Relaxed structures: P63/mmc Cd(10-10) on P63/mmc BaNiO3(10-10)

5 cells of Cd(10-10) on 3 of BaNiO3(10-10), with [0001] along [1-210]; the film is strained by +1.2% and −4.1% in the plane and +2.4% along its normal. The learned potential PET-MAD placed the film on the substrate, for up to three pairs of terminations. DFT then relaxed up to 6 Å on each side of the interface, with the rest of the substrate held and the rest of the film rigid, and the same atoms of each slab alone.

The interface (Ba30Cd50Ni30O90), relaxed in r2SCAN+rVV10:
200
Lattice="0 5.6156 0 -14.2906 0 0 0 0 50.4" pbc="T T F"
O -10.716 0.001 7.105
O -5.953 0.001 7.105
O -1.189 0.001 7.105
Ba -10.721 2.812 7.114
Ba -5.957 2.812 7.114
Ba -1.194 2.812 7.114
O -13.096 1.274 7.835
O -8.333 1.274 7.835
O -3.569 1.274 7.835
O -13.097 4.341 7.836
O -8.333 4.341 7.836
O -3.57 4.341 7.836
Ni -14.281 0.002 8.516
Ni -11.913 0.001 8.517
Ni -9.518 0.002 8.516
Ni -7.149 0.001 8.517
Ni -4.754 0.002 8.516
Ni -2.386 0.001 8.517
O -10.714 1.259 9.248
O -5.951 1.259 9.248
O -1.187 1.259 9.248
O -10.715 4.358 9.247
O -5.951 4.358 9.247
O -1.188 4.358 9.247
O -13.095 0.002 9.985
O -8.332 0.002 9.985
O -3.568 0.002 9.985
Ba -13.103 2.808 10.225
Ba -8.339 2.808 10.225
Ba -3.576 2.808 10.225
Ba -10.718 0 11.821
Ba -5.954 0 11.821
Ba -1.191 0 11.821
O -10.718 2.808 12
O -5.954 2.808 12
O -1.191 2.808 12
O -13.1 1.559 12.721
O -8.336 1.559 12.721
O -3.573 1.559 12.721
O -13.1 4.057 12.721
O -8.336 4.057 12.721
O -3.573 4.057 12.721
Ni -11.909 2.808 13.442
Ni -9.527 2.808 13.442
Ni -7.145 2.808 13.442
Ni -4.763 2.808 13.442
Ni -2.382 2.808 13.442
Ni 0 2.808 13.442
O -10.718 1.559 14.163
O -5.954 1.559 14.163
O -1.191 1.559 14.163
O -10.718 4.057 14.163
O -5.954 4.057 14.163
O -1.191 4.057 14.163
O -13.1 2.808 14.884
O -8.336 2.808 14.884
O -3.573 2.808 14.884
Ba -13.1 0 15.063
Ba -8.336 0 15.063
Ba -3.573 0 15.063
Ba -10.718 2.808 16.684
Ba -5.954 2.808 16.684
Ba -1.191 2.808 16.684
O -10.718 0 16.863
O -5.954 0 16.863
O -1.191 0 16.863
O -13.1 1.249 17.584
O -8.336 1.249 17.584
O -3.573 1.249 17.584
O -13.1 4.367 17.584
O -8.336 4.367 17.584
O -3.573 4.367 17.584
Ni -11.909 0 18.305
Ni -9.527 0 18.305
Ni -7.145 0 18.305
Ni -4.763 0 18.305
Ni -2.382 0 18.305
Ni 0 0 18.305
O -10.718 1.249 19.027
O -5.954 1.249 19.027
O -1.191 1.249 19.027
O -10.718 4.367 19.027
O -5.954 4.367 19.027
O -1.191 4.367 19.027
O -13.1 0 19.748
O -8.336 0 19.748
O -3.573 0 19.748
Ba -13.1 2.808 19.927
Ba -8.336 2.808 19.927
Ba -3.573 2.808 19.927
Ba -10.718 0 21.548
Ba -5.954 0 21.548
Ba -1.191 0 21.548
O -10.718 2.808 21.727
O -5.954 2.808 21.727
O -1.191 2.808 21.727
O -13.1 1.559 22.448
O -8.336 1.559 22.448
O -3.573 1.559 22.448
O -13.1 4.057 22.448
O -8.336 4.057 22.448
O -3.573 4.057 22.448
Ni -11.909 2.808 23.169
Ni -9.527 2.808 23.169
Ni -7.145 2.808 23.169
Ni -4.763 2.808 23.169
Ni -2.382 2.808 23.169
Ni 0 2.808 23.169
O -10.718 1.559 23.89
O -5.954 1.559 23.89
O -1.191 1.559 23.89
O -10.718 4.057 23.89
O -5.954 4.057 23.89
O -1.191 4.057 23.89
O -13.1 2.808 24.611
O -8.336 2.808 24.611
O -3.573 2.808 24.611
Ba -13.096 0 24.792
Ba -8.335 0 24.81
Ba -3.565 0 24.811
Ba -10.722 2.808 26.357
Ba -5.948 2.81 26.38
Ba -1.173 2.808 26.358
O -10.672 5.609 26.548
O -1.208 5.608 26.548
O -5.94 5.61 26.612
O -8.318 1.242 27.342
O -3.562 1.24 27.342
O -13.086 1.259 27.307
O -13.086 4.373 27.318
O -8.32 4.376 27.354
O -3.562 4.374 27.354
Ni -14.273 0.009 28.021
Ni -11.899 0.009 28.021
Ni -9.526 0.004 28.067
Ni -7.129 0.004 28.085
Ni -4.753 0.003 28.085
Ni -2.356 0.001 28.067
O -10.726 1.267 28.787
O -5.94 1.277 28.832
O -1.156 1.266 28.787
O -10.735 4.377 28.829
O -1.147 4.376 28.828
O -5.941 4.392 28.873
Ba -13.088 2.823 29.442
Ba -8.385 2.81 29.436
Ba -3.503 2.807 29.436
O -8.327 0.006 29.595
O -3.555 0.003 29.596
O -13.086 0.019 29.669
Cd -11.121 0.054 30.866
Cd -0.76 0.056 30.866
Cd -5.937 0.223 30.918
Cd -8.582 5.434 32.007
Cd -3.294 5.414 32.007
Cd -10.351 2.517 32.587
Cd -1.529 2.519 32.586
Cd -7.373 2.505 32.751
Cd -4.505 2.479 32.753
Cd -13.085 1.065 32.913
Cd -13.084 3.911 33.169
Cd -10.522 5.055 34.403
Cd -1.355 5.053 34.405
Cd -7.397 4.935 34.552
Cd -4.481 4.925 34.55
Cd -8.831 1.98 35.289
Cd -3.047 1.978 35.291
Cd -5.94 2.06 35.338
Cd -11.654 2.192 35.345
Cd -0.224 2.188 35.345
Cd -11.655 4.825 37.128
Cd -8.797 4.825 37.128
Cd -5.939 4.825 37.128
Cd -3.08 4.825 37.128
Cd -0.222 4.825 37.128
Cd -13.084 2.018 37.983
Cd -10.226 2.018 37.983
Cd -7.368 2.018 37.983
Cd -4.51 2.018 37.983
Cd -1.651 2.018 37.983
Cd -13.088 4.829 39.925
Cd -10.23 4.829 39.925
Cd -7.372 4.829 39.925
Cd -4.514 4.829 39.925
Cd -1.656 4.829 39.925
Cd -11.657 2.018 40.57
Cd -8.799 2.018 40.57
Cd -5.941 2.018 40.57
Cd -3.083 2.018 40.57
Cd -0.225 2.018 40.57
Cd -11.656 4.823 42.798
Cd -8.798 4.823 42.798
Cd -5.94 4.823 42.798
Cd -3.082 4.823 42.798
Cd -0.224 4.823 42.798
Cd -13.08 2.011 43.267
Cd -10.222 2.011 43.267
Cd -7.364 2.011 43.267
Cd -4.505 2.011 43.267
Cd -1.647 2.011 43.267

The strained slab of P63/mmc Cd(10-10) alone (Cd50), relaxed in r2SCAN+rVV10:
50
Lattice="0 5.6156 0 -14.2906 0 0 0 0 25.6" pbc="T T F"
Cd -11.656 5.414 7.198
Cd -0.224 5.405 7.2
Cd -8.797 5.464 7.216
Cd -5.94 5.485 7.235
Cd -3.084 5.469 7.222
Cd -13.085 2.563 7.51
Cd -10.232 2.584 7.499
Cd -7.373 2.607 7.486
Cd -4.509 2.601 7.486
Cd -1.648 2.58 7.505
Cd -7.37 4.899 9.808
Cd -4.508 4.853 9.805
Cd -10.229 5.009 9.811
Cd -1.649 4.998 9.811
Cd -13.084 5.104 9.819
Cd -8.795 2.134 10.38
Cd -5.939 2.058 10.366
Cd -3.083 2.103 10.386
Cd -11.653 2.227 10.38
Cd -0.226 2.227 10.381
Cd -11.654 4.907 12.373
Cd -8.796 4.907 12.373
Cd -5.937 4.907 12.373
Cd -3.079 4.907 12.373
Cd -0.221 4.907 12.373
Cd -13.083 2.099 13.227
Cd -10.224 2.099 13.227
Cd -7.366 2.099 13.227
Cd -4.508 2.099 13.227
Cd -1.65 2.099 13.227
Cd -13.087 4.91 15.169
Cd -10.229 4.91 15.169
Cd -7.371 4.91 15.169
Cd -4.513 4.91 15.169
Cd -1.655 4.91 15.169
Cd -11.656 2.099 15.815
Cd -8.798 2.099 15.815
Cd -5.94 2.099 15.815
Cd -3.081 2.099 15.815
Cd -0.223 2.099 15.815
Cd -11.655 4.905 18.042
Cd -8.797 4.905 18.042
Cd -5.939 4.905 18.042
Cd -3.081 4.905 18.042
Cd -0.223 4.905 18.042
Cd -13.078 2.092 18.511
Cd -10.22 2.092 18.511
Cd -7.362 2.092 18.511
Cd -4.504 2.092 18.511
Cd -1.646 2.092 18.511
